Relaxed surfaces of VMgSiO4 (P4122)

Miller indices refer to the conventional cell with roughly a = 5.8 Å, c = 8.1 Å. A slab's termination, or an adsorbate's site, needn't be the most stable one. Unless it was free, the lattice is the bulk crystal's, which may come from another functional.

A (001) slab (16 Mg, 64 O, 16 Si and 16 V atoms), relaxed in r2SCAN:
112
Lattice="8.1561 0 0 0 8.1561 0 0 0 30.7865" pbc="T T F"
Si 2.004 0.173 7.276
O 4.887 2.902 8.223
O 1.113 7.286 8.231
O 3.027 1.04 8.279
Mg 5.157 0.985 8.339
Mg 1.115 5.082 8.349
O 7.386 5.435 8.294
O 7.195 1.082 8.367
O 1.018 3.04 8.38
V 3.149 3.174 8.41
O 3.124 5.164 8.377
O 5.09 7.124 8.384
V 7.122 7.176 8.394
Si 8.133 2.106 9.253
Si 4.09 6.157 9.282
O 0.927 1.138 10.243
O 7.154 3.048 10.226
O 5.047 5.188 10.222
Mg 3.02 1.022 10.344
V 5.026 3.084 10.293
Mg 7.131 5.094 10.266
O 3.109 7.097 10.257
V 0.975 7.203 10.334
O 5.097 0.959 10.403
O 2.922 3.113 10.423
O 1.058 5.063 10.413
O 7.031 7.23 10.415
Si 6.042 0.009 11.36
Si 1.963 4.081 11.368
V 0.969 0.963 12.346
O 7.022 0.956 12.284
Mg 7.115 3.036 12.329
O 1.03 3.099 12.315
O 2.957 5.017 12.29
V 5.061 5.04 12.339
O 5.12 7.175 12.309
O 3.109 1.031 12.405
O 5.038 2.938 12.417
O 7.193 5.115 12.382
O 0.962 7.019 12.431
Mg 3.043 7.1 12.351
Si 4.086 1.97 13.36
Si 0.003 6.043 13.357
O 5.055 1.035 14.327
O 3.134 2.94 14.295
O 0.975 5.112 14.326
O 7.209 7.017 14.291
V 7.192 0.966 14.386
Mg 1.043 3.031 14.385
O 7.122 3.105 14.425
V 3.117 5.04 14.391
Mg 5.126 7.107 14.384
O 3.047 7.181 14.431
O 1.14 0.95 14.458
O 5.22 5.028 14.455
Si 2.113 0.001 15.395
Si 6.191 4.077 15.392
O 5.218 3.128 16.329
O 1.142 7.206 16.332
O 3.044 0.973 16.362
Mg 5.121 1.047 16.402
V 3.114 3.113 16.401
Mg 1.048 5.127 16.403
O 7.125 5.053 16.355
V 7.195 7.194 16.396
O 7.212 1.138 16.492
O 0.977 3.043 16.46
O 3.131 5.217 16.495
O 5.053 7.122 16.461
Si 0.008 2.108 17.426
Si 4.081 6.191 17.429
O 0.96 1.14 18.369
O 7.187 3.047 18.381
V 5.047 3.115 18.441
Mg 7.121 5.134 18.435
O 5.04 5.215 18.356
O 3.115 7.119 18.405
V 0.983 7.195 18.447
Mg 3.036 1.042 18.458
O 5.108 0.979 18.472
O 2.944 3.122 18.503
O 1.042 5.059 18.477
O 7.035 7.217 18.497
Si 1.964 4.069 19.427
Si 6.041 8.153 19.418
O 7 0.965 20.363
O 1.019 3.119 20.384
Mg 7.098 3.056 20.442
O 2.953 5.004 20.372
O 5.136 7.171 20.374
V 0.948 0.994 20.493
O 5.005 2.94 20.544
V 5.053 5.031 20.452
O 7.187 5.137 20.53
Mg 3.053 7.14 20.52
O 3.076 1.03 20.561
O 0.969 7.046 20.564
Si 4.055 1.972 21.533
Si 0.012 6.077 21.504
V 7.227 0.904 22.377
O 5.097 1.038 22.407
O 3.117 2.996 22.419
Mg 1.079 3.093 22.447
O 1.012 5.11 22.403
V 3.044 5.058 22.393
O 7.202 7.07 22.41
Mg 5.193 7.152 22.437
O 7.105 3.038 22.508
O 3.308 6.799 22.493
O 0.809 1.176 22.564
O 5.191 4.949 22.556
Si 6.082 3.905 23.511

A (001) slab (16 Mg, 64 O, 16 Si and 16 V atoms), relaxed in r2SCAN with the first 44 atoms held:
112
Lattice="8.1561 0 0 0 8.1561 0 0 0 29.8512" pbc="T T F"
O 2.941 3.127 11.494
O 7.019 7.205 11.494
Si 6.047 0 12.43
Si 1.969 4.078 12.43
V 0.967 0.967 13.444
O 7.019 0.951 13.365
Mg 7.112 3.034 13.444
O 1.036 3.106 13.395
O 2.941 5.029 13.365
V 5.045 5.045 13.444
Mg 3.034 7.112 13.444
O 5.114 7.184 13.395
O 3.106 1.036 13.493
O 5.029 2.941 13.523
O 7.184 5.114 13.493
O 0.951 7.019 13.523
Si 4.078 1.969 14.458
Si 0 6.047 14.458
O 5.05 1.036 15.423
O 3.127 2.941 15.393
O 0.972 5.114 15.423
O 7.205 7.019 15.393
V 7.19 0.967 15.472
Mg 1.044 3.034 15.472
O 7.12 3.106 15.521
V 3.111 5.045 15.472
Mg 5.122 7.112 15.472
O 3.042 7.184 15.521
O 1.137 0.951 15.551
O 5.215 5.029 15.551
Si 2.109 0 16.486
Si 6.187 4.078 16.486
O 5.215 3.127 17.422
O 1.137 7.205 17.422
O 3.042 0.972 17.451
Mg 5.122 1.044 17.5
O 0.972 3.042 17.549
V 3.111 3.111 17.5
Mg 1.044 5.122 17.5
O 7.12 5.05 17.451
O 5.05 7.12 17.549
V 7.19 7.19 17.5
O 7.205 1.137 17.579
O 3.127 5.215 17.579
O 5.269 0.9 7.386
Mg 0.944 3.022 7.394
O 1.191 4.978 7.386
Mg 5.022 7.1 7.394
O 0.999 1.003 7.47
V 7.041 1.038 7.476
O 7.07 3.111 7.497
O 2.949 3.166 7.519
V 2.963 5.116 7.476
O 5.077 5.081 7.47
O 2.992 7.189 7.497
O 7.027 7.244 7.519
Si 2.02 0.061 8.319
Si 6.098 4.139 8.319
O 2.979 1.021 9.335
Mg 5.034 1.053 9.341
V 3.084 3.136 9.331
O 5.112 3.168 9.337
Mg 0.956 5.131 9.341
O 7.057 5.099 9.335
O 1.034 7.246 9.337
V 7.162 7.214 9.331
O 7.181 1.144 9.508
O 0.984 3.058 9.52
O 3.103 5.222 9.508
O 5.062 7.136 9.52
Si 8.148 2.115 10.432
Si 4.07 6.193 10.432
Mg 3.018 1.044 11.406
O 0.932 1.131 11.363
O 7.163 3.049 11.381
V 5.045 3.108 11.44
Mg 7.096 5.122 11.406
O 5.01 5.209 11.363
O 3.085 7.127 11.381
V 0.967 7.186 11.44
O 5.105 0.976 11.472
O 1.027 5.054 11.472
Si 8.155 2.111 18.505
Si 4.077 6.189 18.505
O 0.953 1.136 19.441
O 5.031 5.214 19.441
Mg 3.038 1.044 19.521
O 7.177 3.046 19.454
V 5.043 3.112 19.54
Mg 7.116 5.123 19.521
O 3.099 7.124 19.454
V 0.965 7.19 19.54
O 5.111 0.983 19.583
O 2.95 3.128 19.615
O 1.033 5.061 19.583
O 7.028 7.206 19.615
Si 6.051 0.01 20.573
Si 1.973 4.088 20.573
V 0.931 0.981 21.497
O 7.025 0.962 21.486
Mg 7.17 2.961 21.48
O 1.031 3.094 21.477
O 2.947 5.04 21.486
V 5.009 5.06 21.497
Mg 3.092 7.039 21.48
O 5.109 7.172 21.477
O 3.057 0.972 21.621
O 7.135 5.05 21.621
O 5.003 2.937 21.671
O 0.925 7.015 21.671
Si 3.963 1.998 22.601
Si 8.041 6.076 22.601

A (110) slab (16 Mg, 64 O, 16 Si and 16 V atoms), relaxed in r2SCAN:
112
Lattice="8.1133 0 0 0 8.1561 0 0 0 31.0117" pbc="T T F"
Si 5.072 0.001 7.252
O 4.118 0.913 8.267
O 6.025 7.244 8.267
O 2.256 2.753 8.394
O 6.161 3.031 8.419
Mg 4.161 3.086 8.43
O 3.981 5.124 8.42
Mg 5.981 5.07 8.43
O 7.886 5.403 8.395
V 2.007 1.021 8.483
O 0.002 1.072 8.506
V 0.022 7.135 8.483
O 2.027 7.084 8.506
Si 7.136 2.114 9.356
Si 3.006 6.041 9.356
O 6.184 1.14 10.331
O 8.1 3.051 10.334
O 2.042 5.104 10.334
O 3.959 7.015 10.331
V 4.085 0.952 10.368
Mg 2.059 3.06 10.388
Mg 8.084 5.096 10.388
V 6.057 7.204 10.368
O 1.978 0.925 10.515
O 4.133 3.09 10.478
O 6.009 5.066 10.478
O 0.05 7.23 10.516
Si 5.071 4.078 11.403
Si 1.014 0 11.497
O 0.06 0.979 12.423
Mg 6.093 1.051 12.422
O 6.023 3.128 12.357
O 4.119 5.028 12.357
Mg 4.049 7.105 12.422
O 1.969 7.177 12.423
O 4.015 1.028 12.494
O 2.116 2.933 12.497
V 0.02 3.12 12.484
V 2.009 5.035 12.484
O 8.026 5.223 12.497
O 6.127 7.128 12.494
Si 3.046 1.968 13.459
Si 7.096 6.187 13.459
O 2.079 1.033 14.427
O 3.977 2.937 14.417
V 6.085 3.114 14.448
V 4.057 5.042 14.448
O 6.165 5.219 14.417
O 8.063 7.123 14.427
Mg 0.003 1.048 14.509
O 6.038 0.972 14.506
Mg 2.026 7.107 14.509
O 4.104 7.183 14.506
O 0.081 3.128 14.596
O 1.947 5.028 14.597
Si 5.071 0 15.439
Si 1.014 4.078 15.573
O 4.138 0.95 16.415
O 6.004 7.206 16.415
Mg 4.059 3.029 16.503
O 1.981 3.105 16.505
O 0.047 5.05 16.505
Mg 6.082 5.126 16.503
V 2.028 0.964 16.563
O 8.033 1.141 16.595
O 6.136 3.045 16.585
O 4.006 5.111 16.585
O 2.108 7.015 16.595
V 0 7.192 16.563
Si 7.102 2.109 17.552
Si 3.039 6.047 17.553
V 4.076 0.957 18.528
O 6.173 1.145 18.514
O 8.071 3.05 18.517
O 2.07 5.106 18.517
O 3.969 7.011 18.514
V 6.065 7.198 18.528
Mg 2.036 3.027 18.59
O 4.116 3.099 18.589
O 6.025 5.057 18.589
Mg 8.105 5.129 18.59
O 1.966 0.95 18.654
O 0.062 7.206 18.654
Si 5.071 4.078 19.515
Si 1.014 0 19.609
O 0.076 0.988 20.534
O 6.035 3.152 20.496
O 4.107 5.003 20.496
O 1.952 7.168 20.534
Mg 6.115 1.018 20.624
V 0.028 3.126 20.644
V 2 5.03 20.644
Mg 4.026 7.138 20.624
O 4.043 1.026 20.678
O 2.126 2.937 20.681
O 8.015 5.218 20.681
O 6.098 7.13 20.678
Si 3.079 1.963 21.656
Si 7.062 6.192 21.656
O 4.058 3.006 22.505
V 6.063 3.057 22.528
V 4.077 5.099 22.529
O 6.083 5.15 22.505
Mg 0.104 0.991 22.581
O 2.104 1.046 22.592
O 6.312 1.325 22.617
O 3.829 6.831 22.617
O 8.037 7.109 22.592
Mg 1.924 7.164 22.581
O 0.06 3.166 22.745
O 1.967 4.991 22.745
Si 1.013 4.079 23.76

A (100) slab (16 Mg, 64 O, 16 Si and 16 V atoms, net moment 2.7 μB), relaxed in r2SCAN with the first 44 atoms held:
112
Lattice="8.1133 0 0 0 11.5344 0 0 0 26.0944" pbc="T T F"
V 6.085 0 11.576
Mg 6.085 2.884 11.616
V 6.085 5.767 11.576
Mg 6.085 8.651 11.616
O 0.079 0.131 11.685
Si 1.014 1.491 11.7
O 0.049 2.838 11.673
O 4.008 2.929 11.673
Si 3.042 4.276 11.7
O 3.978 5.636 11.685
O 0.079 5.899 11.685
Si 1.014 7.258 11.7
O 0.049 8.606 11.673
O 4.008 8.696 11.673
Si 3.042 10.043 11.7
O 3.978 11.403 11.685
O 1.979 1.464 13.047
O 2.077 4.304 13.047
O 1.979 7.231 13.047
O 2.077 10.071 13.047
Mg 4.057 1.407 13.092
O 6.134 1.464 13.138
O 6.036 4.304 13.138
Mg 0 4.36 13.092
Mg 4.057 7.174 13.092
O 6.134 7.231 13.138
Mg 0 10.128 13.092
O 6.036 10.071 13.138
O 8.034 0.131 14.5
Si 7.099 1.491 14.485
O 8.064 2.838 14.512
O 4.106 2.929 14.512
Si 5.071 4.276 14.485
O 4.135 5.636 14.5
O 8.034 5.899 14.5
Si 7.099 7.258 14.485
O 8.064 8.606 14.512
O 4.106 8.696 14.512
Si 5.071 10.043 14.485
O 4.135 11.403 14.5
V 2.028 0 14.609
Mg 2.028 2.884 14.569
V 2.028 5.767 14.609
Mg 2.028 8.651 14.569
O 6.404 1.408 7.335
O 5.765 10.126 7.335
Mg 4.544 1.344 7.444
O 5.929 4.266 7.363
Mg 7.822 4.343 7.44
Mg 4.348 7.191 7.44
O 6.241 7.269 7.363
Mg 7.626 10.191 7.444
O 1.695 4.357 7.531
O 2.362 7.177 7.531
V 2.028 5.767 8.621
Si 7.16 1.489 8.727
O 4.086 2.881 8.697
Si 5.057 4.257 8.681
O 4.099 5.607 8.741
O 8.071 5.927 8.741
Si 7.113 7.278 8.681
O 8.083 8.654 8.697
Si 5.01 10.046 8.727
V 2.028 0 8.826
O 8.101 0.112 8.765
O 0 2.817 8.808
Mg 2.044 2.933 8.839
Mg 2.012 8.601 8.839
O 4.057 8.717 8.808
O 4.069 11.422 8.765
O 6.172 1.458 10.072
O 5.978 4.282 10.084
O 6.192 7.253 10.084
O 5.998 10.076 10.072
V 4.051 1.379 10.224
V 8.098 4.409 10.231
V 4.072 7.126 10.231
V 0.005 10.155 10.224
O 1.957 1.467 10.347
O 2.1 4.333 10.339
O 1.957 7.201 10.339
O 2.099 10.068 10.347
O 6.12 1.362 15.809
O 6.05 4.405 15.81
O 6.12 7.129 15.81
O 6.05 10.173 15.809
V 4.016 1.146 16.139
O 1.927 1.51 16.107
O 2.13 4.257 16.108
V 0.041 4.621 16.139
V 4.016 6.913 16.139
O 1.927 7.278 16.108
O 2.13 10.024 16.107
V 0.041 10.388 16.139
Mg 6.085 2.884 16.986
Mg 6.085 8.651 16.986
V 6.085 0 17.344
V 6.085 5.767 17.344
Si 0.963 1.909 17.43
O 4.278 2.738 17.368
O 7.892 3.029 17.368
Si 3.094 3.858 17.43
Si 0.963 7.676 17.43
O 4.278 8.505 17.368
O 7.892 8.797 17.368
Si 3.094 9.625 17.43
O 0.084 0.508 17.647
O 3.973 5.258 17.648
O 0.084 6.276 17.648
O 3.973 11.026 17.647
O 2.028 2.883 18.309
O 2.028 8.651 18.309

A (111) slab (24 Mg, 96 O, 24 Si and 24 V atoms, net moment 4 μB), relaxed in r2SCAN:
168
Lattice="8.1561 0 0 0 18.161 0 0 0 26.3612" pbc="T T F"
O 2.906 4.016 7.093
Si 2.362 2.881 7.988
Mg 3.317 5.717 8.045
O 3.096 1.477 8.094
O 7.065 1.293 8.213
O 1.274 6.109 8.187
O 1.124 14.988 8.225
Mg 7.403 15.053 8.226
O 5.192 6.009 8.295
Mg 1.046 10.314 8.311
O 3.019 10.382 8.256
O 5.414 15.085 8.273
Mg 5.092 1.444 8.385
Si 8.079 0.071 8.661
Si 3.999 9.102 8.685
O 1.085 3.139 8.945
V 7.097 3.215 9.07
V 0.913 7.541 9.112
O 3.039 7.808 9.072
O 0.888 12.134 9.09
V 2.94 12.192 9.084
V 5.012 16.783 9.107
O 7.159 16.9 9.06
O 5.037 3.192 9.231
O 4.813 12.359 9.221
O 3.008 16.63 9.185
O 7.14 7.532 9.264
Si 1.993 15.401 9.486
Si 6.065 6.326 9.565
V 5.072 14.084 9.821
V 3.081 0.359 9.944
O 0.94 0.457 9.94
V 1.002 5.039 9.947
O 5.052 9.498 9.924
O 7.176 13.948 9.925
O 2.959 14.079 9.93
O 3.11 4.891 9.987
O 7.058 5.053 10.015
V 7.183 9.412 9.98
O 5.178 0.462 10.152
O 1.11 9.433 10.151
Si 8.112 12.654 10.336
Si 4.082 3.639 10.461
O 3.085 2.364 10.833
O 7.142 11.393 10.786
O 1.038 15.831 10.82
O 7.102 2.193 10.928
Mg 1.016 2.258 10.92
Mg 3.079 6.77 10.883
O 5.127 6.764 10.896
O 2.973 11.233 10.911
Mg 5.093 11.345 10.879
Mg 7.128 15.864 10.906
O 5.061 15.894 11.003
O 0.974 6.833 11.055
Si 6.175 0.889 11.391
Si 2.081 9.914 11.388
O 0.918 13.085 11.614
O 5.017 4.052 11.746
Mg 7.106 4.08 11.822
Mg 5.12 8.586 11.826
O 3.056 8.651 11.805
Mg 3.031 13.157 11.782
O 3.132 17.574 11.849
Mg 1.053 17.658 11.803
O 7.125 17.757 11.795
O 1.025 4.084 11.882
O 7.198 8.502 11.886
O 5.104 13.201 11.858
Si 8.146 7.223 12.336
Si 4.081 16.299 12.29
O 1.12 10.351 12.643
O 5.219 1.316 12.664
V 3.107 1.355 12.69
V 7.174 10.451 12.678
V 0.967 14.911 12.713
O 7.015 14.858 12.731
O 3.115 15.012 12.693
O 0.964 1.366 12.792
O 2.926 5.765 12.756
V 5.033 5.86 12.812
O 7.185 5.941 12.753
O 5.034 10.452 12.75
Si 1.959 4.502 13.195
Si 6.037 13.601 13.166
V 0.955 12.244 13.549
O 2.937 3.246 13.63
V 5.046 3.193 13.648
O 0.956 7.651 13.611
O 3.107 12.162 13.608
O 7.004 12.338 13.605
O 5.042 16.737 13.57
O 7.193 3.091 13.668
V 3.096 7.652 13.683
O 5.198 7.752 13.718
V 7.185 16.749 13.671
O 1.141 16.787 13.697
Si 4.068 10.881 14.025
Si 0.003 1.805 14.071
O 7.21 0.53 14.512
O 1.026 4.902 14.503
Mg 1.042 9.517 14.536
O 3.119 9.602 14.475
Mg 3.028 14.023 14.539
O 5.103 14.02 14.479
O 3.047 0.347 14.566
Mg 5.131 0.446 14.558
Mg 7.109 4.946 14.58
O 7.134 9.453 14.556
O 0.939 14.051 14.615
O 4.996 5.019 14.747
Si 6.159 8.19 14.973
Si 2.097 17.214 14.97
O 5.052 11.271 15.306
O 0.983 2.21 15.358
Mg 5.094 15.846 15.441
O 3.024 15.911 15.434
Mg 3.05 2.239 15.455
O 5.116 2.273 15.541
Mg 1.015 6.759 15.482
O 7.051 6.871 15.45
O 1.049 11.339 15.465
Mg 7.157 11.333 15.478
O 7.163 15.74 15.528
O 3.064 6.711 15.575
Si 0.004 14.465 15.9
Si 4.034 5.45 16.025
O 5.188 8.67 16.21
O 1.1 17.642 16.21
O 2.98 13.05 16.347
O 7.037 4.024 16.431
O 3.098 4.156 16.436
O 0.974 8.606 16.437
V 3.105 8.691 16.381
V 5.08 13.065 16.415
O 7.188 13.212 16.374
O 5.018 17.647 16.422
V 7.159 17.744 16.417
V 0.994 4.019 16.54
Si 1.987 11.777 16.797
Si 6.071 2.702 16.875
O 0.735 5.745 17.14
O 3.062 10.571 17.097
O 0.959 14.911 17.131
O 7.086 1.474 17.176
V 4.991 10.563 17.25
O 3.081 1.203 17.301
V 0.934 1.321 17.254
V 7.018 5.912 17.277
O 4.966 5.97 17.271
O 7.117 10.296 17.289
V 3.019 14.889 17.291
O 5.163 14.965 17.416
Si 8.077 9.001 17.676
Si 4.001 18.033 17.7
Mg 5.124 7.789 18.05
Mg 1.014 16.659 17.976
O 1.336 3.018 18.088
Mg 3.325 3.051 18.135
O 5.202 3.115 18.136
O 7.097 7.722 18.106
O 1.114 12.094 18.066
O 2.987 16.81 18.148
O 5.353 11.995 18.175
Mg 7.396 12.387 18.316
O 7.174 16.626 18.268
Si 6.44 15.222 18.373
O 6.984 14.087 19.268
